Relaxed surfaces of KB5O8C2H4 (Pma2)

Miller indices refer to the conventional cell with roughly a = 4.9 Å, b = 19.3 Å, c = 4.8 Å. A slab's termination, or an adsorbate's site, needn't be the most stable one. Unless it was free, the lattice is the bulk crystal's, which may come from another functional.

A (010) slab (10 B, 4 C, 8 H, 2 K and 16 O atoms), relaxed in r2SCAN with the first 17 atoms held:
40
Lattice="4.8319 0 0 0 4.9192 0 0 0 33.1034" pbc="T T F"
B 1.29 3.689 12.882
B 3.738 3.689 12.882
O 2.514 3.689 13.538
O 0.098 3.689 13.594
O 0.098 1.23 15.242
O 2.514 1.23 15.298
B 1.29 1.23 15.955
B 3.738 1.23 15.955
O 1.277 1.23 17.31
O 3.751 1.23 17.31
K 2.512 3.689 18.121
B 0.098 1.23 18.157
O 0.098 0.04 18.997
O 0.098 2.419 18.997
B 0.085 0.018 20.356
B 0.085 2.441 20.356
O 0.078 3.689 20.99
O 0.157 1.23 7.847
O 0.16 3.689 7.78
B 0.137 2.478 8.481
B 0.137 4.901 8.481
O 0.097 2.5 9.84
O 0.097 4.879 9.84
K 2.521 1.23 10.718
B 0.098 3.689 10.679
O 1.277 3.689 11.526
O 3.751 3.689 11.526
O 0.076 1.23 21.056
H 2.506 1.23 22.939
H 2.506 3.689 22.938
H 0.461 0 23.647
H 0.461 2.459 23.647
C 2.17 1.23 23.984
C 2.17 3.689 23.984
C 1.369 0 24.259
C 1.369 2.46 24.259
H 3.082 1.23 24.592
H 3.083 3.689 24.591
H 1.037 0 25.304
H 1.037 2.46 25.304

A (010) slab (10 B, 4 C, 8 H, 2 K and 16 O atoms), relaxed in r2SCAN:
40
Lattice="4.8319 0 0 0 4.9192 0 0 0 33.9704" pbc="T T F"
O 0.098 1.23 7.777
O 2.514 1.23 7.835
B 1.29 1.23 8.488
B 3.738 1.23 8.488
O 1.277 1.23 9.846
O 3.751 1.23 9.846
B 0.098 1.23 10.691
K 2.512 3.689 10.681
O 0.098 0.04 11.533
O 0.098 2.419 11.533
B 0.085 0.018 12.892
B 0.085 2.441 12.892
O 0.079 3.689 13.527
O 0.077 1.23 13.593
H 1.113 0.001 16.111
H 3.287 1.23 16.114
H 1.113 2.458 16.111
H 3.284 3.689 16.109
C 1.774 0 16.985
C 2.622 1.23 16.986
C 1.774 2.46 16.985
C 2.622 3.689 16.984
H 3.284 1.23 17.861
H 1.113 2.461 17.859
H 3.287 3.689 17.857
H 1.113 4.918 17.859
O 0.079 1.23 20.443
O 0.077 3.689 20.377
B 0.085 2.478 21.078
B 0.085 4.901 21.078
O 0.098 2.5 22.437
O 0.098 4.879 22.437
K 2.512 1.23 23.289
B 0.098 3.689 23.279
O 1.277 3.689 24.124
O 3.751 3.689 24.124
B 1.29 3.689 25.483
B 3.738 3.689 25.482
O 2.514 3.689 26.136
O 0.098 3.689 26.193
